Relaxed structures: C2/c NdB3O6(10-1) on P-3m1 CaZn2As2(10-11)

2 cells of NdB3O6(10-1) on 4 of CaZn2As2(10-11), with [010] along [1-210]; the film is strained by +2.3% and −0.7% in the plane and −0.5% along its normal. The learned potential PET-MAD placed the film on the substrate, for up to three pairs of terminations. DFT then relaxed up to 6 Å on each side of the interface, with the rest of the substrate held and the rest of the film rigid, and the same atoms of each slab alone.

The interface (56 As, 72 B, 28 Ca, 24 Nd, 144 O and 56 Zn atoms), relaxed in r2SCAN+rVV10:
380
Lattice="-8.2672 0 0 0 -15.6584 0 0 0 53.76" pbc="T T F"
Zn -4.137 -13.222 6.901
Zn -0.004 -13.222 6.901
Zn -6.204 -5.393 6.901
Zn -2.071 -5.393 6.901
As -6.205 -11.954 7.02
As -2.072 -11.954 7.02
As -4.138 -4.125 7.02
As -0.005 -4.125 7.02
Ca -4.143 -9.839 7.342
Ca -0.009 -9.839 7.342
Ca -6.209 -2.01 7.342
Ca -2.076 -2.01 7.342
As -4.142 -15.559 7.466
As -0.009 -15.559 7.466
As -6.209 -7.73 7.466
As -2.076 -7.73 7.466
Zn -6.207 -14.426 8.37
Zn -2.074 -14.426 8.37
Zn -4.141 -6.597 8.37
Zn -0.007 -6.597 8.37
Zn -6.2 -11.597 9.521
Zn -2.067 -11.597 9.521
Zn -4.133 -3.768 9.521
Zn 0 -3.768 9.521
As -4.136 -10.344 10.251
As -0.003 -10.344 10.251
As -6.203 -2.515 10.251
As -2.069 -2.515 10.251
Ca -6.205 -8.187 10.49
Ca -2.071 -8.187 10.49
Ca -4.138 -0.358 10.49
Ca -0.004 -0.358 10.49
As -6.203 -13.87 10.773
As -2.07 -13.87 10.773
As -4.136 -6.041 10.773
As -0.003 -6.041 10.773
Zn -4.134 -12.633 11.437
Zn 0 -12.633 11.437
Zn -6.2 -4.803 11.437
Zn -2.067 -4.803 11.437
Zn -4.134 -9.928 12.73
Zn 0 -9.928 12.73
Zn -6.2 -2.099 12.73
Zn -2.067 -2.099 12.73
As -6.2 -8.695 13.438
As -2.067 -8.695 13.438
As -4.134 -0.866 13.438
As 0 -0.866 13.438
Ca -6.2 -14.376 13.675
Ca -2.067 -14.376 13.675
Ca -4.134 -6.547 13.675
Ca 0 -6.547 13.675
As -4.134 -12.228 13.912
As 0 -12.228 13.912
As -6.2 -4.399 13.912
As -2.067 -4.399 13.912
Zn -6.2 -10.996 14.621
Zn -2.067 -10.996 14.621
Zn -4.134 -3.167 14.621
Zn 0 -3.167 14.621
Zn -6.2 -8.291 15.913
Zn -2.067 -8.291 15.913
Zn -4.134 -0.462 15.913
Zn 0 -0.462 15.913
As -6.2 -14.888 16.622
As -2.067 -14.888 16.622
As -4.134 -7.059 16.622
As 0 -7.059 16.622
Ca -4.134 -12.74 16.859
Ca 0 -12.74 16.859
Ca -6.2 -4.91 16.859
Ca -2.067 -4.91 16.859
As -6.2 -10.591 17.096
As -2.067 -10.591 17.096
As -4.134 -2.762 17.096
As 0 -2.762 17.096
Zn -4.134 -9.359 17.804
Zn 0 -9.359 17.804
Zn -6.2 -1.53 17.804
Zn -2.067 -1.53 17.804
Zn -6.2 -14.483 19.097
Zn -2.067 -14.483 19.097
Zn -4.134 -6.654 19.097
Zn 0 -6.654 19.097
As -4.134 -13.251 19.805
As 0 -13.251 19.805
As -6.2 -5.422 19.805
As -2.067 -5.422 19.805
Ca -6.2 -11.103 20.043
Ca -2.067 -11.103 20.043
Ca -4.134 -3.274 20.043
Ca 0 -3.274 20.043
As -4.134 -8.955 20.28
As 0 -8.955 20.28
As -6.2 -1.125 20.28
As -2.067 -1.125 20.28
Zn -4.134 -15.551 20.988
Zn 0 -15.551 20.988
Zn -6.2 -7.722 20.988
Zn -2.067 -7.722 20.988
Zn -4.134 -12.846 22.281
Zn 0 -12.846 22.281
Zn -6.2 -5.017 22.281
Zn -2.067 -5.017 22.281
As -2.083 -11.586 22.949
As -6.19 -11.645 22.988
As -8.251 -3.772 22.973
As -4.143 -3.796 22.983
Ca -4.13 -9.456 23.234
Ca -0.01 -9.474 23.216
Ca -6.205 -1.605 23.243
Ca -2.055 -1.623 23.25
As -6.186 -7.307 23.429
As -8.254 -15.146 23.497
As -4.149 -15.15 23.462
As -2.077 -7.316 23.501
Zn -2.064 -13.935 24.067
Zn -0.004 -6.08 24.145
Zn -4.125 -6.064 24.193
Zn -6.206 -13.946 24.257
Zn -6.222 -11.069 25.378
Zn -2.05 -11.044 25.378
Zn -4.134 -3.232 25.39
Zn -0.005 -3.218 25.399
As -8.236 -9.966 26.203
Ca -6.238 -7.768 26.234
As -2.092 -2.156 26.246
As -6.152 -2.04 26.319
As -4.193 -9.915 26.391
Ca -4.082 -15.616 26.476
As -2.09 -13.515 26.472
Zn -4.159 -12.301 26.648
Ca -1.951 -7.904 26.601
As -8.232 -5.712 26.584
As -6.228 -13.576 26.798
As -4.149 -5.685 26.755
Zn -6.226 -4.397 26.874
Ca -0.127 -0.121 26.864
Zn -0.068 -12.298 26.998
Zn -2.007 -4.46 26.958
O -1.482 -8.149 29.045
O -1.332 -0.183 29.033
O -3.758 -15.426 29.059
B -2.449 -15.024 29.201
O -0.464 -12.033 29.153
O -0.607 -4.08 29.191
B -7.766 -3.285 29.297
O -7.948 -1.886 29.254
B -7.704 -11.121 29.419
B -2.466 -7.247 29.446
O -6.468 -3.682 29.434
O -7.944 -9.756 29.469
O -2.186 -5.887 29.48
O -2.271 -13.697 29.556
O -6.402 -11.453 29.585
O -3.758 -7.58 29.639
Nd -4.757 -13.092 29.915
Nd -5.474 -1.383 29.872
Nd -5.427 -9.213 30.032
B -0.759 -8.957 30.04
Nd -4.696 -5.275 29.964
B -0.723 -1.119 29.985
B -1.163 -12.896 30.126
B -1.177 -5.02 30.12
O -3.736 -2.965 30.123
O -6.458 -6.913 30.176
O -6.418 -14.756 30.251
O -3.722 -10.858 30.279
B -2.482 -3.003 30.62
B -7.686 -14.777 30.706
B -2.453 -10.846 30.72
B -7.716 -6.882 30.66
O -1.643 -1.917 30.778
O -0.23 -13.684 30.923
O -1.669 -9.724 30.895
O -0.197 -5.74 30.916
O -0.075 -8.078 31.02
O -8.234 -0.368 31.019
O -1.855 -12.049 31.11
O -2.004 -4.237 31.102
O -4.023 -13.961 32.103
O -4.044 -6.144 32.149
O -6.145 -2.202 32.091
O -5.649 -12.337 32.214
O -6.188 -10.013 32.191
O -4.488 -8.469 32.243
O -5.651 -4.514 32.208
O -4.471 -0.629 32.152
B -3.566 -15.264 32.413
B -6.581 -3.51 32.422
B -6.591 -11.35 32.46
B -3.575 -7.44 32.451
O -2.326 -15.405 32.859
O -7.832 -11.513 32.888
O -2.328 -7.564 32.88
O -7.822 -3.65 32.869
B -5.281 -1.442 33.05
B -4.85 -13.181 33.074
B -5.297 -9.267 33.139
Nd -0.572 -9.208 33.134
B -4.86 -5.346 33.095
Nd -0.571 -1.387 33.133
Nd -1.304 -13.126 33.186
Nd -1.302 -5.284 33.178
O -7.849 -14.748 33.526
O -7.849 -6.918 33.534
O -2.292 -10.805 33.581
O -2.277 -2.978 33.586
B -6.573 -14.984 33.803
B -3.565 -11.071 33.842
B -6.58 -7.139 33.847
B -3.558 -3.233 33.826
O -6.187 -0.676 33.943
O -5.568 -14.042 33.996
O -3.916 -12.439 33.957
O -4.595 -10.156 34.032
O -6.179 -8.483 34.031
O -5.589 -6.182 34.029
O -3.92 -4.595 33.964
O -4.58 -2.307 33.973
O -2.059 -14.113 35.379
O -0.399 -12.498 35.415
O -8.062 -10.193 35.361
O -1.419 -8.552 35.362
O -2.059 -6.284 35.379
O -0.399 -4.669 35.415
O -8.062 -2.363 35.361
O -1.419 -0.723 35.362
B -2.423 -15.463 35.582
B -7.687 -11.528 35.605
B -2.423 -7.634 35.582
B -7.687 -3.699 35.605
O -6.431 -11.713 35.992
O -3.654 -7.92 35.98
O -6.431 -3.884 35.992
O -3.654 -0.091 35.98
Nd -4.632 -13.359 36.263
B -1.178 -13.343 36.302
Nd -5.506 -9.401 36.299
B -0.695 -9.416 36.26
Nd -4.632 -5.529 36.263
B -1.178 -5.514 36.302
Nd -5.506 -1.572 36.299
B -0.695 -1.587 36.26
O -6.487 -14.836 36.58
O -3.707 -11.048 36.566
O -6.487 -7.007 36.58
O -3.707 -3.219 36.566
B -7.718 -15.125 36.979
B -2.452 -11.231 36.957
B -7.718 -7.296 36.979
B -2.452 -3.402 36.957
O -1.474 -10.26 37.146
O -1.474 -2.431 37.146
O -0.456 -14.21 37.2
O -2.077 -12.568 37.201
O -8.08 -8.646 37.182
O -0.456 -6.38 37.2
O -2.077 -4.739 37.201
O -8.08 -0.817 37.182
O -3.929 -14.335 38.494
O -5.553 -12.694 38.495
O -6.193 -10.426 38.512
O -4.533 -8.811 38.548
O -3.929 -6.505 38.494
O -5.553 -4.865 38.495
O -6.193 -2.596 38.512
O -4.533 -0.982 38.548
B -6.556 -11.776 38.715
B -3.553 -7.841 38.738
B -6.556 -3.947 38.715
B -3.553 -0.012 38.738
O -7.788 -12.062 39.113
O -2.298 -8.026 39.125
O -7.788 -4.233 39.113
O -2.298 -0.197 39.125
B -4.828 -13.559 39.393
Nd -1.372 -13.543 39.432
B -5.311 -9.656 39.435
Nd -0.498 -9.672 39.395
B -4.828 -5.729 39.393
Nd -1.372 -5.714 39.432
B -5.311 -1.827 39.435
Nd -0.498 -1.842 39.395
O -7.84 -15.19 39.699
O -2.353 -11.149 39.713
O -7.84 -7.361 39.699
O -2.353 -3.32 39.713
B -6.585 -15.373 40.09
B -3.584 -11.438 40.112
B -6.585 -7.544 40.09
B -3.584 -3.609 40.112
O -5.607 -14.402 40.279
O -3.947 -12.788 40.315
O -4.589 -10.523 40.333
O -6.21 -8.881 40.334
O -5.607 -6.573 40.279
O -3.947 -4.959 40.315
O -4.589 -2.693 40.333
O -6.21 -1.052 40.334
O -2.059 -14.568 41.645
O -8.062 -10.648 41.627
O -1.419 -9.007 41.628
O -2.059 -6.739 41.645
O -8.062 -2.818 41.627
O -1.419 -1.178 41.628
O -0.399 -12.953 41.681
O -0.399 -5.124 41.681
B -7.686 -11.989 41.884
B -2.429 -8.082 41.857
B -7.686 -4.16 41.884
B -2.429 -0.252 41.857
O -3.674 -8.326 42.24
O -3.674 -0.496 42.24
O -6.443 -12.217 42.28
O -6.443 -4.388 42.28
B -0.689 -9.874 42.527
B -0.689 -2.045 42.527
Nd -4.644 -13.803 42.628
B -1.168 -13.8 42.56
Nd -5.487 -9.88 42.649
Nd -4.644 -5.974 42.628
B -1.168 -5.971 42.56
Nd -5.487 -2.051 42.649
O -6.443 -15.349 42.921
O -3.692 -11.455 42.913
O -6.443 -7.52 42.921
O -3.692 -3.626 42.913
B -2.43 -11.674 43.243
B -2.43 -3.845 43.243
B -7.701 -15.589 43.252
B -7.701 -7.76 43.252
O -1.446 -10.72 43.429
O -1.446 -2.89 43.429
O -0.432 -14.657 43.465
O -2.049 -13.015 43.475
O -8.068 -9.107 43.46
O -0.432 -6.828 43.465
O -2.049 -5.186 43.475
O -8.068 -1.278 43.46
O -3.905 -14.831 44.865
O -5.589 -13.197 44.944
O -6.212 -10.913 44.876
O -3.905 -7.001 44.865
O -5.589 -5.368 44.944
O -6.212 -3.084 44.876
O -4.527 -9.283 44.952
O -4.527 -1.454 44.952
B -6.561 -12.246 45.166
B -3.556 -8.33 45.172
B -6.561 -4.416 45.166
B -3.556 -0.501 45.172
O -7.826 -12.454 45.579
O -2.293 -8.539 45.593
O -7.826 -4.625 45.579
O -2.293 -0.71 45.593
Nd -1.409 -13.992 45.749
Nd -0.444 -10.077 45.732
Nd -1.409 -6.162 45.749
Nd -0.444 -2.248 45.732
B -4.803 -14.053 45.846
B -4.803 -6.224 45.846
B -5.315 -10.138 45.858
B -5.315 -2.308 45.858
O -7.924 -15.546 46.359
O -2.194 -11.626 46.354
O -7.924 -7.717 46.359
O -2.194 -3.797 46.354
B -3.527 -11.908 46.532
B -6.589 -7.995 46.535
B -3.527 -4.078 46.532
B -6.589 -0.165 46.535
O -5.574 -14.927 46.646
O -3.8 -13.283 46.609
O -6.316 -9.369 46.618
O -5.574 -7.098 46.646
O -3.8 -5.454 46.609
O -6.316 -1.539 46.618
O -4.543 -11.013 46.656
O -4.543 -3.183 46.656

The strained slab of C2/c NdB3O6(10-1) alone (72 B, 24 Nd and 144 O atoms), relaxed in r2SCAN+rVV10:
240
Lattice="-8.2672 0 0 0 -15.6584 0 0 0 30.72" pbc="T T F"
O -0.435 -12.017 6.705
O -7.943 -9.745 6.746
O -1.471 -8.102 6.698
O -0.435 -4.188 6.705
O -7.943 -1.916 6.746
O -1.471 -0.272 6.698
B -2.498 -15.041 6.82
O -2.231 -13.659 6.756
B -7.675 -11.126 6.821
B -2.498 -7.212 6.82
O -2.231 -5.83 6.756
B -7.675 -3.297 6.821
O -3.835 -15.324 6.97
O -6.338 -11.406 6.975
O -3.835 -7.494 6.97
O -6.338 -3.577 6.975
B -1.206 -12.898 7.51
B -0.698 -8.982 7.499
B -1.206 -5.068 7.509
B -0.698 -1.153 7.499
Nd -4.619 -12.991 7.58
Nd -5.55 -9.076 7.587
Nd -4.619 -5.162 7.58
Nd -5.55 -1.247 7.587
O -6.451 -14.554 7.722
O -3.718 -10.642 7.719
O -6.451 -6.724 7.722
O -3.717 -2.813 7.719
B -7.711 -14.726 8.172
B -2.459 -10.813 8.172
B -7.711 -6.896 8.172
B -2.458 -2.983 8.172
O -0.406 -13.76 8.402
O -1.497 -9.844 8.396
O -0.406 -5.931 8.402
O -1.497 -2.015 8.396
O -2.084 -12.131 8.508
O -8.083 -8.218 8.495
O -2.084 -4.301 8.508
O -8.083 -0.389 8.495
O -3.99 -13.955 9.719
O -6.187 -10.029 9.739
O -3.99 -6.126 9.719
O -6.187 -2.2 9.739
O -5.614 -12.327 9.766
O -4.536 -8.427 9.771
O -5.614 -4.498 9.767
O -4.536 -0.598 9.772
B -3.569 -15.28 9.98
B -6.59 -11.363 9.985
B -3.569 -7.451 9.98
B -6.589 -3.534 9.985
O -2.317 -15.46 10.366
O -7.842 -11.556 10.363
O -2.317 -7.63 10.366
O -7.842 -3.727 10.363
Nd -0.548 -9.236 10.641
Nd -0.548 -1.407 10.641
B -4.848 -13.178 10.66
Nd -1.334 -13.146 10.659
B -5.304 -9.266 10.677
B -4.848 -5.349 10.66
Nd -1.334 -5.317 10.659
B -5.304 -1.437 10.677
O -7.856 -14.754 11.032
O -7.856 -6.925 11.032
O -2.29 -10.833 11.066
O -2.29 -3.004 11.066
B -6.594 -14.98 11.366
B -3.558 -11.068 11.376
B -6.594 -7.151 11.366
B -3.558 -3.239 11.376
O -3.936 -12.424 11.543
O -3.936 -4.595 11.543
O -5.593 -14.031 11.553
O -4.567 -10.13 11.56
O -6.2 -8.496 11.566
O -5.594 -6.202 11.553
O -4.567 -2.301 11.56
O -6.2 -0.667 11.566
O -2.067 -14.141 12.915
O -8.07 -10.221 12.898
O -1.427 -8.58 12.898
O -2.067 -6.312 12.915
O -8.07 -2.391 12.898
O -1.427 -0.751 12.898
O -0.407 -12.526 12.951
O -0.407 -4.697 12.951
B -2.431 -15.491 13.118
B -7.695 -11.556 13.141
B -2.431 -7.662 13.118
B -7.695 -3.727 13.141
O -6.439 -11.741 13.529
O -3.662 -7.948 13.516
O -6.439 -3.912 13.529
O -3.662 -0.119 13.516
Nd -4.64 -13.387 13.799
B -1.186 -13.371 13.838
Nd -5.514 -9.429 13.836
B -0.703 -9.444 13.796
Nd -4.64 -5.558 13.799
B -1.186 -5.542 13.838
Nd -5.514 -1.6 13.836
B -0.703 -1.615 13.796
O -6.495 -14.864 14.116
O -3.715 -11.076 14.102
O -6.495 -7.035 14.116
O -3.715 -3.247 14.102
B -7.726 -15.153 14.515
B -2.46 -11.259 14.493
B -7.726 -7.324 14.515
B -2.46 -3.43 14.493
O -0.464 -14.238 14.736
O -2.085 -12.596 14.737
O -1.482 -10.288 14.682
O -8.088 -8.674 14.718
O -0.464 -6.409 14.736
O -2.085 -4.767 14.737
O -1.482 -2.459 14.682
O -8.088 -0.845 14.718
O -3.937 -14.363 16.031
O -5.561 -12.722 16.031
O -6.201 -10.454 16.048
O -3.937 -6.534 16.031
O -5.561 -4.893 16.031
O -6.201 -2.625 16.048
O -4.541 -8.839 16.084
O -4.541 -1.01 16.084
B -6.564 -11.804 16.251
B -3.561 -7.869 16.274
B -6.564 -3.975 16.251
B -3.561 -0.04 16.274
O -7.796 -12.09 16.649
O -7.796 -4.261 16.649
O -2.306 -8.054 16.662
O -2.306 -0.225 16.662
B -4.836 -13.587 16.929
Nd -0.506 -9.7 16.932
B -4.836 -5.757 16.929
Nd -0.506 -1.871 16.932
Nd -1.38 -13.571 16.968
B -5.319 -9.684 16.971
Nd -1.38 -5.742 16.968
B -5.319 -1.855 16.971
O -7.848 -15.218 17.235
O -2.361 -11.177 17.249
O -7.848 -7.389 17.235
O -2.361 -3.348 17.249
B -6.593 -15.401 17.626
B -3.592 -11.466 17.648
B -6.593 -7.572 17.626
B -3.592 -3.637 17.648
O -5.615 -14.431 17.816
O -5.615 -6.601 17.816
O -3.955 -12.816 17.851
O -4.597 -10.551 17.869
O -6.218 -8.909 17.87
O -3.955 -4.987 17.851
O -4.597 -2.721 17.869
O -6.218 -1.08 17.87
O -2.067 -14.596 19.181
O -0.407 -12.981 19.217
O -8.07 -10.676 19.164
O -1.427 -9.035 19.164
O -2.067 -6.767 19.181
O -0.407 -5.152 19.217
O -8.07 -2.846 19.164
O -1.427 -1.206 19.164
B -7.694 -12.017 19.421
B -2.437 -8.11 19.393
B -7.694 -4.188 19.421
B -2.437 -0.28 19.393
O -6.451 -12.245 19.816
O -3.682 -8.354 19.776
O -6.451 -4.416 19.816
O -3.682 -0.525 19.776
B -1.176 -13.829 20.096
B -0.697 -9.902 20.063
B -1.176 -5.999 20.096
B -0.697 -2.073 20.063
Nd -4.652 -13.831 20.164
Nd -5.495 -9.909 20.185
Nd -4.652 -6.002 20.164
Nd -5.495 -2.079 20.185
O -3.7 -11.483 20.45
O -3.7 -3.654 20.45
O -6.451 -15.377 20.458
O -6.451 -7.548 20.458
B -7.709 -15.617 20.789
B -2.438 -11.702 20.779
B -7.709 -7.788 20.789
B -2.438 -3.873 20.779
O -0.44 -14.685 21.001
O -2.057 -13.043 21.012
O -1.454 -10.748 20.965
O -8.076 -9.135 20.996
O -0.44 -6.856 21.001
O -2.057 -5.214 21.012
O -1.454 -2.919 20.965
O -8.076 -1.306 20.996
O -3.913 -14.859 22.402
O -6.22 -10.941 22.413
O -3.913 -7.029 22.402
O -6.22 -3.112 22.413
O -5.597 -13.225 22.48
O -4.535 -9.311 22.489
O -5.597 -5.396 22.48
O -4.535 -1.482 22.489
B -6.569 -12.274 22.703
B -3.564 -8.358 22.708
B -6.569 -4.445 22.703
B -3.564 -0.529 22.708
O -7.834 -12.482 23.115
O -2.301 -8.567 23.13
O -7.834 -4.653 23.115
O -2.301 -0.738 23.13
Nd -1.417 -14.02 23.285
Nd -0.452 -10.105 23.269
Nd -1.417 -6.191 23.285
Nd -0.452 -2.276 23.269
B -4.811 -14.081 23.383
B -5.323 -10.166 23.395
B -4.811 -6.252 23.383
B -5.323 -2.337 23.395
O -7.932 -15.574 23.895
O -2.202 -11.654 23.89
O -7.932 -7.745 23.895
O -2.202 -3.825 23.89
O -3.808 -13.311 24.146
B -3.535 -11.936 24.068
B -6.597 -8.023 24.071
O -3.808 -5.482 24.146
B -3.535 -4.106 24.068
B -6.597 -0.194 24.071
O -5.582 -14.955 24.183
O -4.551 -11.041 24.193
O -6.324 -9.397 24.154
O -5.582 -7.126 24.183
O -4.551 -3.212 24.193
O -6.324 -1.567 24.154
